Relaxed surfaces of Ba2Ra2O7 (P4/mmm)

Miller indices refer to the conventional cell with roughly a = 3.9 Å, c = 13.4 Å. A slab's termination, or an adsorbate's site, needn't be the most stable one. Unless it was free, the lattice is the bulk crystal's, which may come from another functional.

A (001) slab (2 Ba, 7 O and 2 Ra atoms), relaxed in r2SCAN with the first 5 atoms held:
11
Lattice="3.8824 0 0 0 3.8824 0 0 0 26.7775" pbc="T T F"
O 1.941 1.941 11.375
Ba 0 0 12.105
O 1.941 1.941 12.836
O 0 0 14.798
Ra 1.941 1.941 15.594
O 0 0 7.938
Ra 1.941 1.941 8.681
O 0 0 9.434
O 0 0 16.27
O 1.941 1.941 18.545
Ba 0 0 18.757

A (111) slab (16 Ba, 56 O and 16 Ra atoms), relaxed in r2SCAN with the first 34 atoms held:
88
Lattice="10.981 0 0 2.7452 13.7019 0 0 0 26.6783" pbc="T T F"
Ra 5.49 9.444 11.348
Ra 10.981 9.444 11.348
O 2.745 10.087 11.48
O 8.236 10.087 11.48
Ba 2.745 12.602 11.994
O 5.49 12.602 11.994
Ba 8.236 12.602 11.994
O 10.981 12.602 11.994
O 5.49 1.415 12.509
O 10.981 1.415 12.509
Ra 2.745 2.058 12.64
Ra 8.236 2.058 12.64
O 5.49 2.837 12.8
O 10.981 2.837 12.8
O 2.745 4.76 13.193
O 8.236 4.76 13.193
Ba 5.49 5.476 13.339
Ba 10.981 5.476 13.339
O 2.745 6.192 13.486
O 8.236 6.192 13.486
O 5.49 8.114 13.879
O 10.981 8.114 13.879
Ra 2.745 8.893 14.038
Ra 8.236 8.893 14.038
O 5.49 9.537 14.17
O 10.981 9.537 14.17
O 2.745 12.052 14.684
Ba 5.49 12.052 14.684
O 8.236 12.052 14.684
Ba 10.981 12.052 14.684
O 2.745 0.865 15.198
O 8.236 0.865 15.198
Ra 5.49 1.508 15.33
Ra 10.981 1.508 15.33
Ba 10.982 6.737 8.12
O 2.324 7.16 8.337
O 8.658 7.157 8.336
O 10.981 9.28 8.486
Ra 2.788 9.633 8.524
Ra 8.193 9.627 8.521
O 5.49 9.261 8.601
O 10.977 10.692 8.83
O 5.492 10.7 8.86
Ba 5.496 13.145 9.458
Ba 10.975 13.144 9.456
O 2.741 13.549 9.598
O 8.24 13.561 9.596
O 2.75 1.934 9.832
O 8.23 1.93 9.832
Ra 10.98 2.526 9.911
Ra 5.491 2.552 9.878
O 2.738 3.356 10.166
O 8.243 3.353 10.165
O 10.981 5.276 10.389
O 5.491 5.265 10.642
Ba 2.852 6.002 10.556
Ba 8.13 6 10.556
O 10.981 6.683 10.815
O 5.491 6.681 10.958
O 2.747 8.656 11.143
O 8.234 8.657 11.142
O 2.743 2.295 15.535
O 8.238 2.295 15.536
O 10.98 4.271 15.721
O 5.491 4.269 15.863
O 10.981 5.687 16.036
Ba 2.638 4.95 16.122
Ba 8.341 4.952 16.122
O 5.49 5.676 16.289
O 2.753 7.596 16.512
O 8.228 7.599 16.513
Ra 5.491 8.425 16.768
Ra 10.98 8.4 16.8
O 2.74 9.018 16.847
O 8.241 9.022 16.846
O 5.495 11.104 17.08
O 10.977 11.093 17.082
Ba 2.74 11.508 17.22
Ba 8.241 11.509 17.223
O 5.494 0.259 17.848
O 10.979 0.252 17.819
O 10.982 1.691 18.078
Ra 2.703 1.319 18.155
Ra 8.279 1.325 18.157
O 5.491 1.672 18.192
O 3.166 3.792 18.342
O 7.814 3.795 18.342
Ba 5.489 4.215 18.559

A (001) slab (2 Ba, 7 O and 2 Ra atoms), relaxed in r2SCAN with the first 5 atoms held:
11
Lattice="3.8824 0 0 0 3.8824 0 0 0 27.3819" pbc="T T F"
O 0 0 11.384
Ra 1.941 1.941 12.179
O 0 0 12.836
Ba 0 0 15.403
O 1.941 1.941 15.403
O 1.941 1.941 7.953
Ba 0 0 8.726
O 1.941 1.941 9.446
O 0 0 17.939
Ra 1.941 1.941 18.587
O 0 0 19.422

A (110) slab (8 Ba, 28 O and 8 Ra atoms), relaxed in r2SCAN with the first 22 atoms held:
44
Lattice="5.4905 0 0 0 13.4241 0 0 0 24.1557" pbc="T T F"
O 0 0 10.705
Ba 2.745 0 10.705
O 2.745 2.567 10.705
Ra 0 3.224 10.705
O 2.745 4.019 10.705
O 0 5.981 10.705
Ba 2.745 6.712 10.705
O 0 7.443 10.705
O 2.745 9.405 10.705
Ra 0 10.2 10.705
O 2.745 10.857 10.705
Ba 0 0 13.45
O 2.745 0 13.45
O 0 2.567 13.45
Ra 2.745 3.224 13.45
O 0 4.019 13.45
O 2.745 5.981 13.45
Ba 0 6.712 13.45
O 2.745 7.443 13.45
O 0 9.405 13.45
Ra 2.745 10.2 13.45
O 0 10.857 13.45
Ra 2.745 3.211 7.948
Ra 2.745 10.213 7.948
O 0 2.559 7.977
O 0 4.037 7.996
O 0 9.387 7.996
O 0 10.865 7.977
Ba 0 0 8.104
O 2.745 0 8.137
O 2.745 5.968 8.094
Ba 0 6.712 8.107
O 2.745 7.456 8.094
O 0 0 16.019
Ba 2.745 6.712 16.049
Ba 2.745 0 16.052
O 0 5.968 16.062
O 0 7.456 16.062
O 2.745 2.559 16.179
Ra 0 3.211 16.208
O 2.745 4.037 16.16
O 2.745 9.387 16.16
Ra 0 10.213 16.208
O 2.745 10.865 16.179

A (112) slab (10 Ba, 35 O and 10 Ra atoms), relaxed in r2SCAN with the first 22 atoms held:
55
Lattice="5.4905 0 0 0 14.5035 0 0 0 27.9297" pbc="T T F"
O 0 4.497 11.794
Ba 2.745 5.173 12.07
Ba 0 12.425 12.07
O 2.745 12.425 12.07
O 0 5.85 12.347
O 0 0.297 13.042
O 2.745 7.666 13.09
Ra 2.745 0.905 13.291
Ra 0 8.402 13.391
O 0 1.641 13.592
O 2.745 9.01 13.64
O 2.745 3.458 14.334
Ba 0 4.134 14.611
O 0 11.386 14.611
Ba 2.745 11.386 14.611
O 2.745 4.81 14.888
O 0 6.627 15.631
O 2.745 13.761 15.583
Ra 0 14.37 15.832
Ra 2.745 7.363 15.932
O 2.745 0.602 16.133
O 0 7.971 16.18
O 0 2.471 7.988
O 2.745 9.828 8.036
Ra 2.745 3.271 8.183
Ra 0 10.841 8.291
O 0 3.853 8.552
O 2.745 11.2 8.583
O 2.745 5.526 9.318
Ba 0 6.194 9.643
O 0 13.108 9.582
Ba 2.745 13.381 9.674
O 2.745 6.807 10.038
O 2.745 1.343 10.347
O 0 8.719 10.351
Ra 0 1.985 10.652
Ra 2.745 9.384 10.708
O 2.745 2.715 10.892
O 0 10.051 10.987
O 0 2.436 16.895
Ba 2.745 3.212 17.209
Ba 0 10.391 17.204
O 0 3.788 17.522
O 2.745 10.572 17.505
O 2.745 5.706 18.039
O 0 12.767 18.094
Ra 2.745 13.379 18.388
Ra 0 6.436 18.587
O 2.745 7.01 18.709
O 0 14.105 18.693
O 2.745 1.378 19.266
O 0 8.926 19.347
Ba 0 1.961 19.488
Ba 2.745 9.276 19.603
O 2.745 2.771 19.796

A (112) slab (20 Ba, 70 O and 20 Ra atoms), relaxed in r2SCAN with the first 38 atoms held:
110
Lattice="10.981 0 0 0 14.5035 0 0 0 28.7248" pbc="T T F"
O 2.745 4.81 12.098
O 8.236 4.81 12.098
O 0 6.627 12.841
O 5.49 6.627 12.841
O 2.745 13.761 12.793
O 8.236 13.761 12.793
Ra 0 14.37 13.042
Ra 5.49 14.37 13.042
Ra 2.745 7.363 13.142
Ra 8.236 7.363 13.142
O 2.745 0.602 13.343
O 8.236 0.602 13.343
O 0 7.971 13.391
O 5.49 7.971 13.391
O 0 2.418 14.086
O 5.49 2.418 14.086
Ba 2.745 3.095 14.362
Ba 8.236 3.095 14.362
Ba 0 10.347 14.362
O 2.745 10.347 14.362
Ba 5.49 10.347 14.362
O 8.236 10.347 14.362
O 0 3.771 14.639
O 5.49 3.771 14.639
O 0 12.722 15.334
O 5.49 12.722 15.334
O 2.745 5.587 15.382
O 8.236 5.587 15.382
Ra 2.745 13.33 15.583
Ra 8.236 13.33 15.583
Ra 0 6.323 15.683
Ra 5.49 6.323 15.683
O 2.745 6.932 15.932
O 8.236 6.932 15.932
O 0 14.066 15.884
O 5.49 14.066 15.884
O 2.745 1.379 16.627
O 8.236 1.379 16.627
Ra 10.978 2.293 7.971
Ra 2.748 10.132 8.16
O 2.328 2.707 8.37
O 8.661 2.728 8.369
O 5.085 10.034 8.437
O 0.41 10.052 8.432
O 10.974 4.602 9.088
O 5.494 4.411 9.218
Ba 2.749 5.003 9.341
Ba 8.231 5.015 9.347
Ba 10.794 12.349 9.416
O 2.757 12.422 9.449
Ba 5.672 12.359 9.387
O 5.481 5.749 9.676
O 8.234 12.754 9.703
O 0.036 5.839 9.804
O 0.004 0.338 10.049
O 2.745 7.772 10.069
O 5.487 0.256 10.289
Ra 2.827 0.903 10.279
Ra 8.15 0.954 10.336
O 8.243 7.613 10.359
Ra 5.55 8.353 10.407
Ra 10.924 8.395 10.43
O 0.034 1.647 10.718
O 2.759 9.05 10.808
O 5.456 1.576 10.895
O 8.224 8.975 10.892
O 2.752 3.428 11.574
O 8.227 3.428 11.584
Ba 2.76 11.406 11.846
Ba 0.001 4.093 11.863
Ba 5.488 4.062 11.89
Ba 8.221 11.355 11.878
O 5.512 11.488 11.853
O 10.96 11.532 11.865
Ba 5.493 2.128 16.835
Ba 2.76 9.338 16.846
Ba 10.98 2.096 16.861
O 0.021 9.162 16.859
O 5.469 9.205 16.872
Ba 8.221 9.287 16.878
O 2.754 2.762 17.141
O 8.229 2.762 17.151
O 5.525 4.613 17.83
O 2.757 11.718 17.833
O 8.222 11.643 17.917
O 10.947 4.542 18.007
Ra 0.057 12.298 18.295
Ra 5.431 12.34 18.317
Ra 2.831 5.236 18.389
Ra 8.154 5.286 18.446
O 5.494 5.933 18.436
O 2.738 13.08 18.365
O 10.977 5.852 18.676
O 8.236 12.921 18.656
O 10.945 0.351 18.921
O 5.5 0.441 19.049
O 2.747 7.939 19.022
Ba 0.187 8.344 19.309
Ba 5.309 8.334 19.338
O 8.224 8.271 19.275
Ba 2.749 1.175 19.378
Ba 8.232 1.187 19.383
O 5.487 1.779 19.506
O 0.007 1.588 19.637
O 10.571 10.641 20.292
O 5.896 10.659 20.288
O 2.32 3.461 20.356
O 8.653 3.482 20.355
Ra 8.233 10.561 20.565
Ra 0.003 3.896 20.754

A (001) slab (4 Ba, 14 O and 4 Ra atoms), relaxed in r2SCAN with the first 12 atoms held:
22
Lattice="3.8824 0 0 0 3.8824 0 0 0 40.2016" pbc="T T F"
O 1.941 1.941 12.836
O 0 0 14.798
Ra 1.941 1.941 15.594
O 0 0 16.251
Ba 0 0 18.817
O 1.941 1.941 18.817
O 0 0 21.384
Ra 1.941 1.941 22.041
O 0 0 22.837
O 1.941 1.941 24.799
Ba 0 0 25.53
O 1.941 1.941 26.26
O 0 0 7.921
Ra 1.941 1.941 8.664
O 0 0 9.416
O 1.941 1.941 11.356
Ba 0 0 12.091
O 0 0 28.23
Ra 1.941 1.941 29.026
O 0 0 29.701
O 1.941 1.941 31.977
Ba 0 0 32.188
